Relaxed structures from a DFT study of these cases:
- MoOCl4 adsorbed on a full inhibitor layer of butylphosphonic acid (bound by BuPO3H2 + OH* → PC4H10O3* + H2O; 5.4 per nm²) on amorphous Al2O3 with 7.2 OH per nm²
- the reaction [C4H9O3P]H* + MoOCl4 → [C4H9O3P]MoOCl3* + HCl at a full inhibitor layer of butylphosphonic acid (bound by BuPO3H2 + OH* → PC4H10O3* + H2O; 5.4 per nm²) on amorphous Al2O3 with 7.2 OH per nm²
- the reaction O-H* + MoOCl4 → O-MoOCl3* + HCl at a full inhibitor layer of butylphosphonic acid (bound by BuPO3H2 + OH* → PC4H10O3* + H2O; 5.4 per nm²) on amorphous Al2O3 with 7.2 OH per nm²
- MoOCl4 adsorbed on a full inhibitor layer of butylphosphonic acid (bound by BuPO3H2 + OH* → PC4H10O3* + H2O; 5.4 per nm²), less one molecule per cell, on amorphous Al2O3 with 7.2 OH per nm²
- the reaction [C4H9O3P]H* + MoOCl4 → [C4H9O3P]MoOCl3* + HCl at a full inhibitor layer of butylphosphonic acid (bound by BuPO3H2 + OH* → PC4H10O3* + H2O; 5.4 per nm²), less one molecule per cell, on amorphous Al2O3 with 7.2 OH per nm²
- the reaction O-H* + MoOCl4 → O-MoOCl3* + HCl at a full inhibitor layer of butylphosphonic acid (bound by BuPO3H2 + OH* → PC4H10O3* + H2O; 5.4 per nm²), less one molecule per cell, on amorphous Al2O3 with 7.2 OH per nm²

They can include metastable forms and reference structures, such as a clean host or a free molecule. Learned potentials proposed many of the starting structures, and made any amorphous part.

A slab (Al36C24Cl4H68MoO74P6), relaxed in r2SCAN+rVV10 with the first 52 atoms held:
213
Lattice="10.3634 0 0 -0.0736 10.699 0 0 0 35" pbc="T T F"
H 0.559 4.656 6
H 9.607 0.713 6.199
H 5.632 10.403 6.731
O 0.467 5.129 6.829
O 9.748 10.666 6.761
H 9.216 6.821 7.071
O 5.081 10.394 7.52
H 5.85 3.325 7.611
H 1.074 0.032 7.696
O 8.667 6.339 7.703
O 9.895 2.857 7.856
O 7.309 9.059 7.923
O 7.394 1.112 8.008
O 5.21 2.731 8.013
O 2.407 3.369 8.13
Al 9.449 4.684 8.081
Al 1.776 5.05 8.104
O 2.843 6.349 8.106
Al 8.641 10.293 8.097
O 1.708 0.529 8.281
Al 1.059 2.227 8.485
Al 5.694 1.061 8.626
O 7.882 4.029 8.639
O 9.609 8.793 8.656
Al 8.473 2.212 8.85
Al 5.698 9.097 8.78
Al 8.071 7.672 8.858
O 3.776 9.044 9.201
Al 3.864 3.176 9.336
O 0.419 4.942 9.326
O 9.387 0.712 9.424
Al 3.141 7.388 9.432
O 4.031 1.361 9.509
O 6.329 7.542 9.528
Al 2.936 10.63 9.5
O 5.972 10.427 9.972
Al 6.879 4.149 10.114
O 0.801 2.328 10.245
O 5.134 4.168 10.174
Al 10.305 8.272 10.16
O 1.593 7.613 10.329
O 9.011 7.104 10.36
O 7.605 2.534 10.503
O 2.728 4.054 10.619
Al 0.226 0.58 10.739
O 4.096 6.629 10.674
Al 0.954 4.024 10.781
O 1.936 10.629 10.955
O 7.274 5.504 11.122
Al 5.875 6.843 11.183
O 9.971 9.604 11.252
Al 4.009 4.947 11.604
Al 8.9 5.94 11.699
Al 5.876 10.212 11.691
O 10.037 4.53 11.93
Al 8.235 1.936 12.05
Al 1.993 7.284 12.102
O 6.255 8.474 12.153
O 9.889 1.354 12.255
O 4.414 0.153 12.354
O 7.178 0.534 12.508
O 4.605 3.432 12.632
O 2.459 5.625 12.592
O 5.238 5.891 12.643
Al 2.542 10.347 12.647
O 0.305 7.473 12.681
Al 10.082 9.166 12.91
Al 4.162 1.797 13.119
O 2.782 8.555 13.098
O 7.757 3.227 13.207
O 2.48 1.452 13.313
O 8.594 6.002 13.445
O 0.896 10.282 13.47
Al 6.066 3.525 13.712
Al 0.736 1.336 13.797
Al 9.452 4.381 13.828
Al 6.996 8.463 13.791
O 8.717 8.653 13.847
Al 6.889 0.735 14.272
O 5.543 1.861 14.281
Al 2.106 5.36 14.31
Al 4.999 6.097 14.34
O 10.293 2.814 14.353
Al 9.772 7.034 14.415
O 0.41 5.497 14.583
O 6.228 9.826 14.664
O 6.165 7.311 14.816
O 3.35 6.594 14.864
O 5.759 4.648 15.007
O 8.326 1.006 15.132
O 2.759 3.955 15.128
O 0.827 8.126 15.136
Al 2.621 8.256 15.053
O 3.507 9.919 15.299
O 8.564 4.152 15.549
Al 9.062 2.479 15.618
H 2.865 10.594 15.611
O 1.102 0.771 15.689
H 6.584 6.906 15.68
O 8.957 7.256 16.045
H 0.511 8.345 16.025
Al 5.161 9.795 16.053
H 8.903 10.419 16.206
H 8.955 4.612 16.362
P 3.071 3.786 16.628
O 3.178 2.246 16.84
O 6.918 6.12 16.82
O 6.636 2.72 16.856
Al 6.127 4.476 16.857
O 9.558 10.215 16.926
O 5.863 0.387 16.992
P 0.287 0.734 16.967
O 2.624 8.122 16.971
O 9.86 2.045 17.142
O 4.356 4.442 17.08
O 5.067 8.464 17.164
P 8.371 6.548 17.272
H 0.816 4.096 17.386
H 1.804 5.55 17.516
H 3.835 2.092 17.632
C 1.8 4.464 17.67
O 9.165 5.364 17.729
P 6.14 1.639 17.84
P 3.798 8.017 17.965
H 7.887 8.708 18.185
C 1.222 0.411 18.431
H 2.145 0.985 18.359
H 1.412 10.056 18.353
H 8.195 0.715 18.592
O 4.871 1.993 18.606
O 3.974 6.663 18.586
C 8.127 7.728 18.606
O 6.501 4.455 18.69
H 3.727 10.202 18.943
C 7.388 1.272 19.066
C 2.139 4.138 19.13
H 7.228 7.378 19.126
H 10.099 8.42 19.185
H 1.961 3.074 19.316
H 3.205 4.311 19.294
C 3.535 9.188 19.308
H 7.809 2.241 19.352
H 2.467 9.122 19.521
H 4.781 6.342 19.58
C 9.3 7.783 19.585
C 0.5 0.72 19.746
H 0.047 1.717 19.69
H 9.733 6.784 19.673
H 10.04 0.012 19.887
H 5.049 2.884 19.936
H 1.524 6.025 19.917
P 6.178 4.693 20.136
H 0.301 4.77 20.064
H 6.782 10.146 20.083
C 1.376 4.965 20.153
C 6.805 0.523 20.273
H 5.746 0.759 20.381
O 5.455 6.023 20.397
H 5.268 8.492 20.45
C 4.279 8.925 20.625
O 5.306 3.502 20.686
H 8.334 5.467 20.686
H 2.258 1.381 20.797
C 1.444 0.661 20.946
H 8.171 3.742 20.921
H 8.572 9.317 20.909
C 8.867 8.267 20.963
H 1.848 10.379 20.99
C 7.676 4.701 21.108
H 3.286 7.076 21.134
H 4.45 9.888 21.114
H 7.962 7.719 21.255
H 8.576 0.735 21.482
C 7.496 0.855 21.589
C 1.876 4.674 21.563
H 2.959 4.815 21.624
C 3.491 8.047 21.588
H 7.324 1.913 21.817
H 2.518 8.515 21.764
H 0.464 8.671 21.788
H 1.665 3.64 21.851
C 9.938 8.087 22.026
H 10.247 7.041 22.093
C 0.748 0.926 22.271
H 0.268 1.909 22.288
H 1.415 5.326 22.31
H 10.342 0.177 22.47
H 7.012 9.637 22.532
C 7.457 4.911 22.605
C 6.987 0.005 22.745
H 7.158 5.95 22.784
H 5.136 7.316 22.788
H 5.927 0.2 22.932
C 4.201 7.866 22.92
O 3.877 2.15 22.996
H 6.624 4.292 22.953
H 9.574 5.056 22.974
H 9.587 8.401 23.012
H 1.456 0.885 23.099
H 8.88 3.501 23.383
C 8.698 4.582 23.429
H 4.434 8.832 23.376
H 3.578 7.31 23.623
H 7.53 0.218 23.668
Mo 3.856 2.546 24.598
Cl 4.319 4.782 24.606
C 8.562 5.031 24.876
H 8.46 6.117 24.936
Cl 1.689 3.126 25.057
Cl 6.006 2.242 25.325
H 7.674 4.592 25.339
H 9.429 4.742 25.474
Cl 3.384 0.532 25.592

A slab (Al36C24Cl4H68MoO74P6), relaxed in r2SCAN+rVV10 with the first 52 atoms held:
213
Lattice="10.3634 0 0 -0.0736 10.699 0 0 0 35" pbc="T T F"
H 0.559 4.656 6
H 9.607 0.713 6.199
H 5.632 10.403 6.731
O 0.467 5.129 6.829
O 9.748 10.666 6.761
H 9.216 6.821 7.071
O 5.081 10.394 7.52
H 5.85 3.325 7.611
H 1.074 0.032 7.696
O 8.667 6.339 7.703
O 9.895 2.857 7.856
O 7.309 9.059 7.923
O 7.394 1.112 8.008
O 5.21 2.731 8.013
O 2.407 3.369 8.13
Al 9.449 4.684 8.081
Al 1.776 5.05 8.104
O 2.843 6.349 8.106
Al 8.641 10.293 8.097
O 1.708 0.529 8.281
Al 1.059 2.227 8.485
Al 5.694 1.061 8.626
O 7.882 4.029 8.639
O 9.609 8.793 8.656
Al 8.473 2.212 8.85
Al 5.698 9.097 8.78
Al 8.071 7.672 8.858
O 3.776 9.044 9.201
Al 3.864 3.176 9.336
O 0.419 4.942 9.326
O 9.387 0.712 9.424
Al 3.141 7.388 9.432
O 4.031 1.361 9.509
O 6.329 7.542 9.528
Al 2.936 10.63 9.5
O 5.972 10.427 9.972
Al 6.879 4.149 10.114
O 0.801 2.328 10.245
O 5.134 4.168 10.174
Al 10.305 8.272 10.16
O 1.593 7.613 10.329
O 9.011 7.104 10.36
O 7.605 2.534 10.503
O 2.728 4.054 10.619
Al 0.226 0.58 10.739
O 4.096 6.629 10.674
Al 0.954 4.024 10.781
O 1.936 10.629 10.955
O 7.274 5.504 11.122
Al 5.875 6.843 11.183
O 9.971 9.604 11.252
Al 4.009 4.947 11.604
Al 8.902 5.941 11.7
Al 5.877 10.211 11.69
O 10.037 4.531 11.931
Al 8.235 1.937 12.05
Al 1.991 7.281 12.099
O 6.254 8.47 12.149
O 9.889 1.356 12.255
O 4.415 0.154 12.352
O 7.179 0.535 12.504
O 4.609 3.432 12.633
O 2.461 5.627 12.598
O 5.237 5.892 12.647
Al 2.544 10.351 12.644
O 0.302 7.467 12.673
Al 10.086 9.162 12.91
Al 4.165 1.797 13.121
O 2.778 8.558 13.091
O 7.758 3.229 13.207
O 2.481 1.454 13.314
O 8.591 6.001 13.447
O 0.898 10.284 13.466
Al 6.068 3.525 13.717
Al 0.735 1.336 13.795
Al 9.451 4.38 13.828
Al 6.999 8.452 13.784
O 8.717 8.648 13.843
Al 6.893 0.729 14.269
O 5.547 1.859 14.282
Al 2.105 5.369 14.317
Al 4.993 6.096 14.346
O 10.298 2.816 14.354
Al 9.764 7.034 14.418
O 0.408 5.499 14.586
O 6.227 9.817 14.642
O 6.168 7.306 14.82
O 3.347 6.61 14.872
O 5.751 4.645 15.016
Al 2.609 8.276 15.033
O 8.334 1.001 15.119
O 2.78 3.97 15.127
O 0.813 8.133 15.118
O 3.52 9.935 15.273
O 8.562 4.148 15.545
Al 9.062 2.475 15.613
H 2.885 10.606 15.605
O 1.092 0.765 15.69
H 6.589 6.899 15.679
H 0.504 8.365 16.005
Al 5.169 9.781 16.035
O 8.948 7.263 16.051
H 8.903 10.4 16.213
H 8.958 4.608 16.358
P 3.083 3.763 16.624
O 3.19 2.216 16.793
O 6.92 6.11 16.826
O 6.649 2.708 16.86
Al 6.138 4.464 16.868
O 2.58 8.19 16.947
O 9.556 10.206 16.935
O 5.935 0.352 16.964
P 0.281 0.73 16.969
O 9.849 2.039 17.142
O 4.367 4.401 17.108
O 5.035 8.459 17.153
P 8.374 6.539 17.276
H 0.823 4.026 17.371
H 1.778 5.5 17.508
H 3.844 2.039 17.577
C 1.796 4.416 17.664
O 9.18 5.355 17.71
P 6.168 1.604 17.825
P 3.749 8.033 17.937
H 7.924 8.693 18.228
C 1.219 0.416 18.435
H 2.136 0.998 18.364
H 1.417 10.063 18.353
O 3.87 6.654 18.515
H 8.232 0.738 18.596
O 4.871 1.915 18.566
C 8.13 7.698 18.631
O 6.533 4.453 18.711
H 3.688 10.198 18.948
C 7.408 1.272 19.067
C 2.13 4.103 19.127
H 7.214 7.359 19.129
H 10.149 8.237 19.212
H 7.8 2.255 19.347
H 1.989 3.033 19.315
H 3.186 4.312 19.301
C 3.515 9.178 19.305
H 4.642 6.295 19.498
H 2.453 9.099 19.541
C 9.289 7.695 19.626
H 0.059 1.716 19.715
C 0.493 0.71 19.752
H 4.999 2.818 19.815
H 9.625 6.664 19.757
H 10.022 0.013 19.871
H 1.44 5.968 19.901
H 0.264 4.672 20.051
P 6.071 4.663 20.128
C 1.331 4.905 20.143
H 6.892 10.139 20.124
C 6.855 0.516 20.284
O 5.288 5.965 20.337
H 5.784 0.699 20.382
H 5.272 8.458 20.391
O 5.207 3.436 20.589
C 4.297 8.909 20.598
H 2.253 1.32 20.825
H 8.734 9.344 20.905
C 1.432 0.604 20.954
C 8.905 8.267 20.985
H 1.827 10.318 20.967
H 8.11 3.904 21.054
H 7.989 5.656 21.073
H 3.27 7.09 21.149
H 4.502 9.87 21.077
C 7.436 4.735 21.28
H 7.941 7.84 21.289
H 8.612 0.919 21.466
C 7.527 0.934 21.588
C 1.837 4.642 21.556
H 2.911 4.839 21.623
C 3.534 8.049 21.598
H 7.258 1.977 21.783
H 1.684 3.597 21.843
H 0.545 8.438 21.787
H 2.591 8.55 21.838
C 9.95 7.988 22.053
H 10.117 6.913 22.158
C 0.743 0.831 22.291
H 0.279 1.818 22.346
H 1.335 5.266 22.299
H 10.326 0.086 22.462
H 9.668 3.884 22.749
C 6.949 4.691 22.733
H 5.284 7.369 22.664
H 7.344 9.736 22.65
C 7.123 0.08 22.782
H 6.041 0.093 22.925
H 6.481 3.719 22.913
H 6.162 5.437 22.869
C 4.32 7.834 22.88
Cl 4.029 2.018 23.018
H 9.655 8.383 23.028
H 1.457 0.749 23.114
H 4.513 8.785 23.386
H 8.48 5.919 23.618
H 3.781 7.19 23.578
H 7.584 0.444 23.704
C 9.151 3.871 23.711
C 8.051 4.922 23.763
H 8.737 2.869 23.855
H 9.904 4.038 24.484
H 7.595 4.925 24.758
Cl 3.701 4.527 24.864
Mo 4.41 2.381 25.229
O 6.056 2.504 25.331
Cl 3.998 0.141 25.526
Cl 3.678 2.649 27.383

A slab (Al36C24H68O73P6), relaxed in r2SCAN+rVV10 with the first 52 atoms held:
207
Lattice="10.3634 0 0 -0.0736 10.699 0 0 0 32.5" pbc="T T F"
H 0.559 4.656 6
H 9.607 0.713 6.199
H 5.632 10.403 6.731
O 0.467 5.129 6.829
O 9.748 10.666 6.761
H 9.216 6.821 7.071
O 5.081 10.394 7.52
H 5.85 3.325 7.611
H 1.074 0.032 7.696
O 8.667 6.339 7.703
O 9.895 2.857 7.856
O 7.309 9.059 7.923
O 7.394 1.112 8.008
O 5.21 2.731 8.013
O 2.407 3.369 8.13
Al 9.449 4.684 8.081
Al 1.776 5.05 8.104
O 2.843 6.349 8.106
Al 8.641 10.293 8.097
O 1.708 0.529 8.281
Al 1.059 2.227 8.485
Al 5.694 1.061 8.626
O 7.882 4.029 8.639
O 9.609 8.793 8.656
Al 8.473 2.212 8.85
Al 5.698 9.097 8.78
Al 8.071 7.672 8.858
O 3.776 9.044 9.201
Al 3.864 3.176 9.336
O 0.419 4.942 9.326
O 9.387 0.712 9.424
Al 3.141 7.388 9.432
O 4.031 1.361 9.509
O 6.329 7.542 9.528
Al 2.936 10.63 9.5
O 5.972 10.427 9.972
Al 6.879 4.149 10.114
O 0.801 2.328 10.245
O 5.134 4.168 10.174
Al 10.305 8.272 10.16
O 1.593 7.613 10.329
O 9.011 7.104 10.36
O 7.605 2.534 10.503
O 2.728 4.054 10.619
Al 0.226 0.58 10.739
O 4.096 6.629 10.674
Al 0.954 4.024 10.781
O 1.936 10.629 10.955
O 7.274 5.504 11.122
Al 5.875 6.843 11.183
O 9.971 9.604 11.252
Al 4.009 4.947 11.604
Al 8.901 5.941 11.7
Al 5.877 10.212 11.691
O 10.037 4.531 11.93
Al 8.236 1.936 12.049
Al 1.992 7.284 12.101
O 6.256 8.473 12.151
O 9.89 1.355 12.255
O 4.414 0.152 12.353
O 7.18 0.533 12.508
O 4.609 3.43 12.63
O 2.46 5.627 12.592
O 5.236 5.893 12.644
Al 2.543 10.348 12.645
O 0.303 7.47 12.677
Al 10.082 9.164 12.91
Al 4.164 1.796 13.119
O 2.779 8.557 13.095
O 7.759 3.226 13.208
O 2.481 1.452 13.311
O 8.592 6 13.447
O 0.895 10.282 13.468
Al 6.067 3.523 13.712
Al 0.737 1.335 13.796
Al 9.451 4.38 13.829
Al 6.996 8.459 13.789
O 8.716 8.649 13.846
Al 6.894 0.734 14.272
O 5.546 1.858 14.281
Al 2.105 5.365 14.309
Al 4.993 6.097 14.343
O 10.296 2.814 14.353
Al 9.767 7.033 14.419
O 0.409 5.498 14.584
O 6.229 9.824 14.657
O 6.16 7.312 14.818
O 3.345 6.602 14.869
O 5.757 4.647 15.006
Al 2.614 8.266 15.047
O 8.334 1.003 15.13
O 2.774 3.958 15.111
O 0.819 8.129 15.13
O 3.514 9.927 15.288
Al 9.067 2.475 15.619
O 8.565 4.148 15.55
H 2.873 10.599 15.609
O 1.107 0.767 15.688
H 6.578 6.905 15.681
H 0.505 8.358 16.017
Al 5.166 9.79 16.048
O 8.951 7.256 16.051
H 8.91 10.418 16.215
H 8.95 4.611 16.366
P 3.073 3.789 16.615
O 3.181 2.249 16.828
O 6.636 2.712 16.845
O 6.909 6.117 16.818
Al 6.127 4.469 16.853
O 9.567 10.212 16.932
O 5.905 0.365 16.988
P 0.297 0.731 16.97
O 2.599 8.161 16.968
O 9.868 2.042 17.143
O 4.355 4.441 17.08
O 5.048 8.465 17.164
H 0.81 4.112 17.339
P 8.361 6.546 17.276
H 1.804 5.561 17.471
H 3.844 2.087 17.613
C 1.791 4.478 17.635
O 9.154 5.361 17.73
P 6.158 1.625 17.832
P 3.77 8.034 17.961
H 7.832 8.692 18.198
H 2.174 0.98 18.323
C 1.25 0.414 18.426
H 1.432 10.057 18.354
H 8.212 0.709 18.595
O 4.876 1.959 18.589
O 3.918 6.668 18.563
C 8.108 7.718 18.613
O 6.494 4.444 18.683
H 3.714 10.212 18.956
C 7.419 1.296 19.059
C 2.104 4.164 19.102
H 10.084 8.437 19.124
H 7.229 7.344 19.151
H 7.855 2.272 19.292
H 1.905 3.105 19.292
H 3.169 4.321 19.283
C 3.537 9.196 19.319
H 4.708 6.324 19.535
C 9.3 7.808 19.563
H 2.477 9.125 19.571
H 0.055 1.718 19.667
H 9.74 6.814 19.671
C 0.563 0.751 19.754
H 1.484 6.066 19.843
H 5.031 2.858 19.898
H 10.149 0.01 19.961
H 0.259 4.817 20.003
P 6.13 4.68 20.122
C 1.333 5.012 20.101
H 6.761 10.229 20.149
C 6.862 0.611 20.313
O 5.379 5.994 20.363
H 5.302 8.463 20.384
H 5.827 0.914 20.477
C 4.336 8.925 20.604
H 2.325 1.558 20.684
O 5.276 3.472 20.657
H 8.224 3.878 20.824
H 8.168 5.622 20.806
H 8.516 9.346 20.846
C 1.551 0.818 20.919
C 8.909 8.332 20.938
H 2.004 10.565 21.022
C 7.61 4.735 21.119
H 3.287 7.12 21.141
H 4.557 9.884 21.078
H 8.079 7.728 21.327
H 8.696 0.659 21.45
C 1.815 4.756 21.523
C 7.647 0.93 21.579
H 2.887 4.951 21.609
C 3.574 8.064 21.606
H 0.51 8.965 21.576
H 7.63 2.013 21.735
H 1.654 3.717 21.814
C 10.068 8.314 21.919
H 2.641 8.575 21.868
H 0.124 7.309 22.012
C 0.887 1.168 22.244
H 0.276 2.069 22.153
H 1.298 5.386 22.251
H 0.235 0.363 22.587
C 7.368 4.734 22.626
H 5.322 7.316 22.623
H 6.993 9.85 22.681
C 7.076 0.237 22.807
H 6.783 3.85 22.902
H 6.759 5.601 22.903
C 4.378 7.804 22.87
H 9.767 8.65 22.914
H 6.046 0.555 22.987
H 1.633 1.347 23.021
H 9.295 3.908 23.093
H 9.234 5.656 23.152
C 8.673 4.752 23.411
H 4.605 8.737 23.391
H 3.836 7.156 23.562
H 7.658 0.467 23.702
C 8.45 4.691 24.915
H 7.918 3.778 25.192
H 7.851 5.539 25.256
H 9.394 4.707 25.461

A slab (Al36C24Cl3H67MoO74P6), relaxed in r2SCAN+rVV10 with the first 52 atoms held:
211
Lattice="10.3634 0 0 -0.0736 10.699 0 0 0 35" pbc="T T F"
H 0.559 4.656 6
H 9.607 0.713 6.199
H 5.632 10.403 6.731
O 0.467 5.129 6.829
O 9.748 10.666 6.761
H 9.216 6.821 7.071
O 5.081 10.394 7.52
H 5.85 3.325 7.611
H 1.074 0.032 7.696
O 8.667 6.339 7.703
O 9.895 2.857 7.856
O 7.309 9.059 7.923
O 7.394 1.112 8.008
O 5.21 2.731 8.013
O 2.407 3.369 8.13
Al 9.449 4.684 8.081
Al 1.776 5.05 8.104
O 2.843 6.349 8.106
Al 8.641 10.293 8.097
O 1.708 0.529 8.281
Al 1.059 2.227 8.485
Al 5.694 1.061 8.626
O 7.882 4.029 8.639
O 9.609 8.793 8.656
Al 8.473 2.212 8.85
Al 5.698 9.097 8.78
Al 8.071 7.672 8.858
O 3.776 9.044 9.201
Al 3.864 3.176 9.336
O 0.419 4.942 9.326
O 9.387 0.712 9.424
Al 3.141 7.388 9.432
O 4.031 1.361 9.509
O 6.329 7.542 9.528
Al 2.936 10.63 9.5
O 5.972 10.427 9.972
Al 6.879 4.149 10.114
O 0.801 2.328 10.245
O 5.134 4.168 10.174
Al 10.305 8.272 10.16
O 1.593 7.613 10.329
O 9.011 7.104 10.36
O 7.605 2.534 10.503
O 2.728 4.054 10.619
Al 0.226 0.58 10.739
O 4.096 6.629 10.674
Al 0.954 4.024 10.781
O 1.936 10.629 10.955
O 7.274 5.504 11.122
Al 5.875 6.843 11.183
O 9.971 9.604 11.252
Al 4.009 4.947 11.604
Al 8.907 5.944 11.708
Al 5.879 10.219 11.696
O 10.044 4.533 11.931
Al 8.252 1.927 12.037
Al 1.982 7.273 12.109
O 6.248 8.475 12.172
O 9.902 1.355 12.259
O 4.421 0.161 12.365
O 7.192 0.534 12.51
O 4.613 3.413 12.585
O 2.469 5.626 12.614
O 5.238 5.895 12.64
Al 2.544 10.354 12.644
O 0.29 7.453 12.677
Al 10.075 9.145 12.913
Al 4.162 1.801 13.145
O 2.773 8.558 13.097
O 7.792 3.243 13.164
O 2.478 1.446 13.313
O 8.585 5.979 13.456
O 0.894 10.266 13.46
Al 6.094 3.536 13.598
Al 0.737 1.32 13.805
Al 9.444 4.358 13.824
Al 6.983 8.48 13.815
O 8.708 8.636 13.865
Al 6.919 0.753 14.28
O 5.586 1.9 14.268
Al 2.107 5.345 14.342
Al 4.957 6.113 14.328
O 10.324 2.82 14.365
Al 9.74 7.006 14.456
O 0.401 5.478 14.602
O 6.224 9.851 14.669
O 6.14 7.313 14.847
O 5.788 4.652 14.895
O 3.33 6.628 14.882
Al 2.596 8.311 15.028
O 8.359 1.03 15.122
O 2.87 3.94 15.052
O 0.788 8.113 15.146
O 3.514 10.006 15.258
O 8.521 4.089 15.576
H 2.88 10.684 15.586
O 1.066 0.731 15.666
Al 9.145 2.453 15.657
H 6.55 6.963 15.687
H 0.479 8.41 16.015
O 8.836 7.163 16.054
Al 5.154 9.961 16.061
H 8.913 10.344 16.249
H 8.913 4.561 16.395
P 3.168 3.579 16.544
Al 6.138 4.399 16.623
O 3.311 2.075 16.677
O 6.058 0.535 16.893
O 2.606 8.275 16.93
O 9.583 10.139 16.946
P 0.314 0.662 16.982
O 4.445 4.272 17.034
O 6.853 5.97 16.977
O 9.883 1.968 17.189
O 5.052 8.67 17.216
O 6.742 2.873 17.27
H 0.908 3.906 17.276
P 8.321 6.46 17.328
H 1.919 5.337 17.464
C 1.894 4.25 17.587
O 9.166 5.294 17.74
H 4.091 1.895 17.835
P 3.784 8.063 17.889
P 6.19 1.621 17.992
O 3.975 6.581 18.137
H 2.263 0.845 18.226
H 7.835 8.632 18.192
C 1.317 0.329 18.399
H 1.443 9.957 18.375
O 4.793 1.777 18.622
C 8.07 7.66 18.635
H 8.109 0.526 18.779
H 4.669 6.155 18.862
C 2.18 3.854 19.039
H 2.079 2.773 19.124
H 10.126 8.153 19.107
C 7.373 1.185 19.249
H 1.457 6.533 19.222
H 7.175 7.309 19.161
H 3.222 4.082 19.286
H 3.636 9.976 19.307
H 7.878 2.13 19.463
C 3.513 8.898 19.455
H 0.26 1.766 19.626
C 9.241 7.738 19.606
C 0.686 0.764 19.728
O 5.556 5.667 19.689
H 2.464 8.718 19.711
H 0.221 4.415 19.753
H 9.512 6.721 19.897
H 10.218 0.098 19.963
C 1.27 4.543 20.045
C 1.614 6.014 20.169
H 5.449 8.548 20.366
H 2.662 6.122 20.45
H 8.742 9.597 20.539
H 6.661 10.21 20.466
C 6.827 0.596 20.558
H 2.571 1.35 20.595
C 4.391 8.408 20.611
O 6.17 3.381 20.662
H 4.254 7.335 20.738
H 5.835 1 20.76
C 8.904 8.562 20.839
C 1.696 0.749 20.871
P 5.865 4.809 20.887
H 1.014 6.507 20.928
H 1.395 4.063 21.022
H 1.991 10.433 21.009
H 7.93 5.865 21.129
H 7.944 8.221 21.237
H 8.795 0.817 21.413
H 0.583 8.766 21.552
C 7.756 0.968 21.716
C 7.129 5.654 21.844
H 4.238 10.176 21.847
H 7.639 2.041 21.879
O 4.556 4.877 21.898
C 9.959 8.491 21.932
C 4.065 9.098 21.931
H 9.152 3.746 21.957
H 0.702 2.258 22.061
H 6.71 6.618 22.141
H 2.998 8.968 22.145
C 1.117 1.255 22.181
H 10.034 7.481 22.339
H 0.311 0.613 22.541
H 9.762 5.233 22.657
H 9.725 9.161 22.76
C 9.103 4.379 22.852
H 5.937 8.598 22.904
H 7.601 9.841 22.884
C 7.497 0.211 23.006
H 1.88 1.296 22.959
C 7.676 4.867 23.043
Cl 4.665 2.291 23.105
C 4.865 8.521 23.088
H 4.623 7.469 23.238
H 6.469 0.336 23.348
H 7.049 3.995 23.251
Cl 2.224 5.918 23.412
Mo 3.944 4.409 23.609
H 8.154 0.563 23.804
H 7.627 5.49 23.94
H 0.25 3.284 23.977
H 4.654 9.047 24.021
C 9.584 3.62 24.076
H 8.958 2.742 24.256
O 5.076 5.114 24.591
H 9.531 4.25 24.967
Cl 2.639 3.361 25.221
